Relaxed structures: Fm-3m Pt(111) on Pbam Ti9Se2(010)

10 cells of Pt(111) on 3 of Ti9Se2(010), with [2-31] along [101]; the film is strained by +5.0% and +0.5% in the plane and −3.3% along its normal. The learned potential PET-MAD placed the film on the substrate, for up to three pairs of terminations. DFT then relaxed up to 6 Å on each side of the interface, with the rest of the substrate held and the rest of the film rigid, and the same atoms of each slab alone.

The interface (Pt60Se12Ti54), relaxed in r2SCAN+rVV10:
126
Lattice="3.4688 6.7962 0 -6.9377 6.7962 0 0 0 40.32" pbc="T T F"
Se -5.207 6.756 6.83
Se -1.738 6.756 6.83
Se 1.731 6.756 6.83
Ti -0.005 1.939 7.025
Ti -3.474 8.735 7.025
Ti -0.005 8.735 7.025
Ti -1.734 4.101 7.708
Ti 1.735 4.101 7.708
Ti -1.734 10.898 7.708
Ti -3.469 6.102 8.642
Ti 0 6.102 8.642
Ti -3.469 12.898 8.642
Ti -5.203 8.337 9.052
Ti -1.734 8.337 9.052
Ti 1.735 8.337 9.052
Ti -3.467 3.45 9.713
Ti 0.002 3.45 9.713
Ti -3.467 10.246 9.713
Ti -5.204 5.303 10.679
Ti -1.735 5.303 10.679
Ti 1.734 5.303 10.679
Ti 0 0.72 11.047
Ti -3.469 7.516 11.047
Ti 0 7.516 11.047
Ti -1.734 2.741 11.945
Ti -5.203 9.537 11.945
Ti -1.734 9.537 11.945
Se -5.203 6.918 12.827
Se -1.734 6.918 12.827
Se 1.734 6.918 12.827
Ti -3.469 4.892 13.019
Ti 0 4.892 13.019
Ti -3.469 11.688 13.019
Ti 0 1.494 14.271
Ti -3.469 8.29 14.271
Ti 0 8.29 14.271
Se -1.734 3.52 14.463
Se 1.734 3.52 14.463
Se -1.734 10.316 14.463
Ti -5.203 6.139 15.345
Ti -1.734 6.139 15.345
Ti 1.734 6.14 15.345
Ti -3.466 4.141 16.249
Ti -0.005 4.161 16.223
Ti -3.461 10.94 16.229
Ti -1.73 1.837 16.588
Ti -5.21 8.645 16.58
Ti -1.708 8.621 16.595
Ti 0.001 0.175 17.845
Ti -3.49 6.972 17.798
Ti 0.028 6.971 17.858
Ti -1.732 5.091 18.108
Ti 1.754 5.061 18.05
Ti -1.737 11.87 18.089
Ti -0.006 2.751 18.516
Ti -3.426 9.514 18.516
Ti 0.039 9.522 18.579
Se -5.172 10.228 20.147
Se -1.674 3.513 20.237
Ti -1.809 7.637 20.182
Ti -5.257 7.654 20.204
Ti 1.894 7.705 20.245
Se -1.722 10.212 20.236
Ti 0.077 5.429 20.4
Ti -3.507 5.348 20.522
Ti -3.497 12.133 20.485
Pt -3.71 7.26 22.308
Pt 0.278 1.045 22.362
Pt 1.715 5.906 22.39
Pt -1.044 6.497 22.402
Pt -1.721 9.192 22.543
Pt -4.557 9.926 22.52
Pt -0.299 3.818 22.629
Pt 1.029 8.536 22.566
Pt -2.183 12.075 22.559
Pt -3.011 4.428 22.746
Pt -4.955 8.355 24.716
Pt -2.875 10.434 24.741
Pt -0.796 2.204 24.792
Pt 1.34 4.299 24.786
Pt 0.577 6.974 24.776
Pt -2.204 7.689 24.764
Pt -3.548 13.126 24.759
Pt -1.419 4.978 24.86
Pt -4.21 5.668 24.857
Pt -0.152 9.664 24.859
Pt 0.792 2.702 26.974
Pt -1.989 3.38 27.001
Pt 0.148 5.418 26.995
Pt -2.632 6.128 27.004
Pt -5.429 6.817 26.978
Pt 2.189 7.457 26.984
Pt -0.597 8.125 27.015
Pt -3.377 8.839 26.977
Pt -1.303 10.875 27.007
Pt -4.038 11.55 26.977
Pt 0.3 1.138 29.156
Pt -0.394 3.856 29.156
Pt -3.169 4.536 29.156
Pt 1.687 5.895 29.156
Pt -1.088 6.575 29.156
Pt -3.863 7.254 29.156
Pt 0.993 8.614 29.156
Pt -1.782 9.293 29.156
Pt -4.557 9.973 29.156
Pt -2.475 12.012 29.156
Pt -0.885 2.278 31.326
Pt 1.196 4.317 31.326
Pt -1.579 4.996 31.326
Pt -4.354 5.676 31.326
Pt 0.502 7.035 31.326
Pt -2.273 7.715 31.326
Pt -5.048 8.395 31.326
Pt -0.192 9.754 31.326
Pt -2.967 10.433 31.326
Pt -3.661 13.152 31.326
Pt 0.702 2.738 33.536
Pt -2.073 3.418 33.536
Pt 0.008 5.456 33.536
Pt -2.767 6.136 33.536
Pt -5.542 6.816 33.536
Pt 2.09 7.495 33.536
Pt -0.685 8.175 33.536
Pt -3.46 8.854 33.536
Pt -1.379 10.893 33.536
Pt -4.154 11.573 33.536

The strained slab of Fm-3m Pt(111) alone (Pt60), relaxed in r2SCAN+rVV10:
60
Lattice="3.4688 6.7962 0 -6.9377 6.7962 0 0 0 24" pbc="T T F"
Pt 0.463 1.095 6.569
Pt -0.234 3.811 6.569
Pt -3.008 4.492 6.569
Pt 1.85 5.852 6.569
Pt -0.923 6.532 6.569
Pt -3.701 7.21 6.569
Pt 1.155 8.569 6.568
Pt -1.62 9.249 6.568
Pt -4.393 9.929 6.569
Pt -2.314 11.967 6.568
Pt -0.735 2.227 8.772
Pt 1.346 4.266 8.772
Pt -1.429 4.946 8.772
Pt -4.204 5.625 8.773
Pt 0.653 6.984 8.773
Pt -2.123 7.664 8.772
Pt -4.897 8.345 8.772
Pt -0.041 9.703 8.773
Pt -2.816 10.383 8.773
Pt -3.509 13.101 8.773
Pt 0.846 2.687 10.931
Pt -1.929 3.367 10.931
Pt 0.152 5.405 10.931
Pt -2.623 6.085 10.931
Pt -5.398 6.765 10.931
Pt 2.234 7.444 10.931
Pt -0.542 8.124 10.931
Pt -3.317 8.803 10.931
Pt -1.235 10.842 10.931
Pt -4.011 11.522 10.931
Pt 0.348 1.112 13.087
Pt -0.346 3.831 13.087
Pt -3.121 4.511 13.087
Pt 1.736 5.87 13.087
Pt -1.04 6.549 13.087
Pt -3.815 7.229 13.087
Pt 1.042 8.588 13.087
Pt -1.733 9.268 13.087
Pt -4.508 9.947 13.087
Pt -2.427 11.986 13.087
Pt -0.837 2.253 15.258
Pt 1.244 4.292 15.258
Pt -1.531 4.971 15.258
Pt -4.306 5.651 15.258
Pt 0.55 7.01 15.258
Pt -2.225 7.69 15.258
Pt -5 8.369 15.258
Pt -0.143 9.729 15.258
Pt -2.918 10.408 15.258
Pt -3.612 13.127 15.258
Pt 0.75 2.713 17.467
Pt -2.025 3.392 17.467
Pt 0.057 5.431 17.467
Pt -2.718 6.111 17.467
Pt -5.493 6.79 17.467
Pt 2.138 7.47 17.467
Pt -0.637 8.15 17.467
Pt -3.412 8.829 17.467
Pt -1.331 10.868 17.467
Pt -4.106 11.548 17.467
